Relaxed structures from a DFT study of these cases:
- (dimethylamino)dimethyl(3,3,3-trifluoropropyl)silane adsorbed on bare Mo(110)
- the reaction SiMe2(C2H4CF3)(NMe2) → C7H15F3NSi* + H* (by C-H scission; SiMe2(C2H4CF3)(NMe2) = (dimethylamino)dimethyl(3,3,3-trifluoropropyl)silane) on bare Mo(110)
- the reaction SiMe2(C2H4CF3)(NMe2) → SiMe2(C2H4CF3)* + NMe2* (SiMe2(C2H4CF3)(NMe2) = (dimethylamino)dimethyl(3,3,3-trifluoropropyl)silane) on bare Mo(110)

They can include metastable forms and reference structures, such as a clean host or a free molecule. Learned potentials proposed many of the starting structures, and made any amorphous part.

A slab (C7F3H16Mo64NSi), relaxed in r2SCAN+rVV10 with the first 32 atoms held:
92
Lattice="10.8912 0 0 -3.6304 10.2683 0 0 0 30" pbc="T T F"
Mo 0.908 1.284 6
Mo 3.63 1.284 6
Mo 6.353 1.284 6
Mo 9.076 1.284 6
Mo 0 3.851 6
Mo 2.723 3.851 6
Mo 5.446 3.851 6
Mo 8.168 3.851 6
Mo -0.908 6.418 6
Mo 1.815 6.418 6
Mo 4.538 6.418 6
Mo 7.261 6.418 6
Mo -1.815 8.985 6
Mo 0.908 8.985 6
Mo 3.63 8.985 6
Mo 6.353 8.985 6
Mo 0 0 8.223
Mo 2.723 0 8.223
Mo 5.446 0 8.223
Mo 8.168 0 8.223
Mo -0.908 2.567 8.223
Mo 1.815 2.567 8.223
Mo 4.538 2.567 8.223
Mo 7.261 2.567 8.223
Mo -1.815 5.134 8.223
Mo 0.908 5.134 8.223
Mo 3.63 5.134 8.223
Mo 6.353 5.134 8.223
Mo -2.723 7.701 8.223
Mo 0 7.701 8.223
Mo 2.723 7.701 8.223
Mo 5.446 7.701 8.223
Mo 0.906 1.284 10.449
Mo 9.077 1.282 10.448
Mo 8.171 3.851 10.448
Mo 4.533 6.421 10.449
Mo 3.63 1.281 10.459
Mo 6.354 1.285 10.456
Mo 2.724 3.848 10.455
Mo -0.007 3.857 10.452
Mo 5.445 3.851 10.456
Mo -0.926 6.43 10.467
Mo 1.816 6.416 10.451
Mo 7.269 6.418 10.461
Mo -1.814 8.983 10.453
Mo 0.907 8.979 10.452
Mo 3.631 8.985 10.452
Mo 6.37 8.973 10.466
Mo 6.325 5.101 12.544
Mo 0 0.022 12.572
Mo 2.747 0.021 12.564
Mo 8.154 0.012 12.585
Mo 7.258 2.546 12.587
Mo 1.82 2.576 12.591
Mo 4.534 2.568 12.597
Mo 9.983 2.556 12.565
Mo 0.929 5.134 12.563
Mo 3.623 5.129 12.595
Mo 9.069 5.123 12.639
Mo 0.007 7.72 12.586
Mo 2.722 7.703 12.582
Mo 5.429 7.701 12.585
Mo 1.828 10.267 12.6
Mo -2.713 7.713 12.711
H 8.124 5.149 14.744
H -0.968 5.141 14.773
H 5.74 8.094 14.833
H 7.2 9.941 14.972
N 7.838 7.92 15.14
H 0.08 8.15 15.174
H 6.301 6.441 15.263
H -1.946 9.731 15.295
C 9.014 5.21 15.417
C 6.453 7.505 15.449
C -2.939 9.346 15.522
H 8.711 3.088 15.713
F 0.368 3.429 16.103
Si -1.895 6.939 16.151
C -0.232 7.764 16.153
C 8.962 3.973 16.311
H 0.528 7.046 16.473
H 6.183 7.732 16.488
H -3.158 9.501 16.588
H -0.209 8.609 16.846
C -0.619 3.674 16.984
H 8.208 4.066 17.095
F -0.712 2.597 17.788
F -0.193 4.704 17.759
C 8.325 6.887 17.897
H 7.417 6.288 17.991
H -2.788 7.888 18.276
H -1.812 6.452 18.554
